Relaxed structures from a DFT study of interstitial O in SiGe (F-43m); an ordered alloy

They can include metastable forms, forms that only their symmetry keeps from distorting, and reference structures, such as a clean host or a free molecule. Many lattices were held, and may come from another functional. Learned potentials proposed many of the starting structures, and made any amorphous part.

A supercell with the defect (32 Ge, 1 O and 32 Si atoms), relaxed in r2SCAN:
65
Lattice="-0.0001 0 -11.0936 11.0935 0 0.0001 0 -11.0935 0" pbc="T T T"
Ge 2.795 -2.763 -11.074
Ge 11.08 -11.038 -11.037
Si 1.385 -9.682 -9.685
Si 6.936 -9.71 -9.711
Si 4.157 -6.929 -9.72
Si 9.701 -6.94 -9.728
Si 1.391 -4.158 -9.714
Si 6.896 -4.152 -9.747
Si 4.174 -1.381 -9.689
Si 9.704 -1.396 -9.71
Ge 8.238 -5.572 -8.41
Ge 5.527 -8.334 -8.335
Ge 11.081 -8.323 -8.318
Ge 2.784 -5.533 -8.326
Ge 5.558 -2.775 -8.309
Ge 11.092 -2.788 -8.327
Ge 2.763 -0.006 -8.314
Ge 8.317 -0.017 -8.325
Si 9.599 -4.184 -7.068
Si 1.422 -6.968 -6.967
Si 6.91 -6.951 -6.956
Si 4.156 -9.719 -6.931
Si 9.7 -9.731 -6.938
Si 4.167 -4.16 -6.926
Si 1.382 -1.401 -6.925
Si 6.951 -1.4 -6.917
Ge 10.788 -5.818 -5.826
Ge 8.226 -8.42 -5.575
Ge 5.554 -5.554 -5.55
Ge 2.785 -8.33 -5.532
Ge 2.805 -2.755 -5.535
Ge 8.35 -2.802 -5.544
Ge 0.004 -0.007 -5.542
Ge 5.536 -0.025 -5.546
O 0.242 -4.662 -4.575
Si 1.391 -9.713 -4.158
Si 9.592 -7.067 -4.202
Si 4.168 -6.927 -4.156
Si 6.939 -4.165 -4.167
Si 6.888 -9.754 -4.149
Si 4.168 -1.379 -4.147
Si 9.742 -1.406 -4.146
Si 1.523 -3.942 -3.923
Ge 2.797 -11.066 -2.755
Ge 0.001 -8.316 -2.794
Ge 5.561 -8.307 -2.768
Ge 8.359 -5.539 -2.806
Ge 5.563 -2.773 -2.772
Ge 8.331 -0.014 -2.784
Ge 2.828 -5.533 -2.738
Ge 0.062 -2.619 -2.618
Si 4.177 -9.682 -1.376
Si 9.71 -9.704 -1.4
Si 1.389 -6.918 -1.405
Si 6.957 -6.909 -1.4
Si 4.187 -4.149 -1.369
Si 9.746 -4.144 -1.405
Si 6.945 -1.386 -1.387
Si 1.427 -1.268 -1.273
Ge 2.761 -8.311 -0.005
Ge 8.319 -8.327 -0.016
Ge 0.006 -5.546 -0.005
Ge 5.546 -5.548 -0.013
Ge 8.327 -2.791 -0.014
Ge 5.553 -0.002 0.001

A supercell with the defect (32 Ge, 1 O and 32 Si atoms), relaxed in PBEsol:
65
Lattice="-0.0001 0 -11.0936 11.0935 0 0.0001 0 -11.0935 0" pbc="T T T"
Ge 2.796 -2.768 -11.078
Ge 11.076 -11.029 -11.028
Si 1.384 -9.673 -9.676
Si 6.936 -9.71 -9.711
Si 4.159 -6.931 -9.724
Si 9.703 -6.941 -9.729
Si 1.39 -4.158 -9.716
Si 6.893 -4.151 -9.749
Si 4.174 -1.384 -9.692
Si 9.701 -1.397 -9.713
Ge 8.239 -5.571 -8.413
Ge 5.53 -8.333 -8.334
Ge 11.082 -8.311 -8.306
Ge 2.79 -5.532 -8.331
Ge 0 -2.785 -8.33
Ge 5.561 -2.773 -8.308
Ge 2.765 -0.006 -8.318
Ge 8.318 -0.016 -8.326
Si 9.601 -4.18 -7.072
Si 1.434 -6.959 -6.958
Si 6.914 -6.949 -6.956
Si 4.159 -9.722 -6.934
Si 9.701 -9.729 -6.938
Si 4.17 -4.161 -6.929
Si 1.382 -1.397 -6.929
Si 6.955 -1.4 -6.916
Ge 10.789 -5.815 -5.822
Ge 8.221 -8.428 -5.575
Ge 5.556 -5.555 -5.551
Ge 2.79 -8.336 -5.532
Ge 2.794 -2.766 -5.544
Ge 8.352 -2.805 -5.545
Ge 0.003 -0.007 -5.543
Ge 5.532 -0.031 -5.546
O 0.194 -4.654 -4.536
Si 1.389 -9.713 -4.158
Si 9.59 -7.074 -4.203
Si 4.173 -6.932 -4.159
Si 6.939 -4.166 -4.167
Si 4.159 -1.388 -4.151
Si 6.882 -9.759 -4.146
Si 9.743 -1.409 -4.146
Si 1.517 -3.944 -3.917
Ge 2.798 -11.066 -2.759
Ge 0.003 -8.316 -2.792
Ge 5.565 -8.305 -2.764
Ge 8.366 -5.538 -2.81
Ge 5.563 -2.773 -2.774
Ge 8.333 -0.017 -2.786
Ge 2.83 -5.54 -2.745
Ge 0.065 -2.608 -2.609
Si 4.178 -9.683 -1.378
Si 9.71 -9.704 -1.402
Si 1.391 -6.918 -1.404
Si 6.963 -6.903 -1.401
Si 4.186 -4.15 -1.376
Si 9.75 -4.143 -1.408
Si 6.945 -1.386 -1.389
Si 1.433 -1.255 -1.262
Ge 2.761 -8.313 -0.006
Ge 8.319 -8.328 -0.017
Ge 0.006 -5.547 -0.006
Ge 5.545 -5.548 -0.017
Ge 8.326 -2.795 -0.017
Ge 5.553 -0.003 0

A supercell with the defect (32 Ge, 1 O and 32 Si atoms), relaxed in RPBE:
65
Lattice="-0.0001 0 -11.0936 11.0935 0 0.0001 0 -11.0935 0" pbc="T T T"
Ge 2.798 -2.768 -11.076
Ge 11.075 -11.027 -11.027
Si 1.386 -9.674 -9.676
Si 6.937 -9.71 -9.711
Si 4.158 -6.931 -9.723
Si 9.703 -6.941 -9.729
Si 1.39 -4.159 -9.716
Si 6.892 -4.15 -9.75
Si 4.175 -1.383 -9.69
Si 9.701 -1.397 -9.712
Ge 8.237 -5.572 -8.415
Ge 5.529 -8.334 -8.335
Ge 11.083 -8.312 -8.307
Ge 2.789 -5.532 -8.331
Ge 0 -2.785 -8.33
Ge 5.561 -2.773 -8.307
Ge 2.764 -0.006 -8.317
Ge 8.318 -0.017 -8.326
Si 9.599 -4.18 -7.074
Si 1.435 -6.96 -6.959
Si 6.913 -6.95 -6.956
Si 4.159 -9.722 -6.934
Si 9.701 -9.73 -6.939
Si 4.17 -4.162 -6.929
Si 1.382 -1.398 -6.929
Si 6.956 -1.401 -6.914
Ge 10.785 -5.822 -5.828
Ge 8.219 -8.429 -5.576
Ge 5.556 -5.555 -5.552
Ge 2.789 -8.335 -5.531
Ge 2.795 -2.766 -5.545
Ge 8.354 -2.804 -5.544
Ge 0.003 -0.007 -5.543
Ge 5.532 -0.032 -5.547
O 0.19 -4.65 -4.534
Si 1.39 -9.714 -4.158
Si 9.588 -7.077 -4.202
Si 4.173 -6.932 -4.159
Si 6.94 -4.166 -4.167
Si 4.16 -1.389 -4.152
Si 6.881 -9.76 -4.145
Si 9.745 -1.409 -4.144
Si 1.518 -3.941 -3.916
Ge 2.799 -11.066 -2.76
Ge 0.003 -8.316 -2.793
Ge 5.565 -8.305 -2.765
Ge 8.366 -5.538 -2.809
Ge 5.563 -2.773 -2.775
Ge 8.333 -0.016 -2.786
Ge 2.83 -5.541 -2.745
Ge 0.067 -2.603 -2.604
Si 4.179 -9.683 -1.378
Si 9.71 -9.704 -1.402
Si 1.391 -6.918 -1.405
Si 6.963 -6.904 -1.401
Si 4.186 -4.15 -1.376
Si 9.749 -4.141 -1.408
Si 6.945 -1.386 -1.389
Si 1.437 -1.252 -1.258
Ge 2.761 -8.313 -0.007
Ge 8.319 -8.327 -0.017
Ge 0.006 -5.547 -0.006
Ge 5.545 -5.55 -0.017
Ge 8.326 -2.793 -0.017
Ge 5.553 -0.003 0
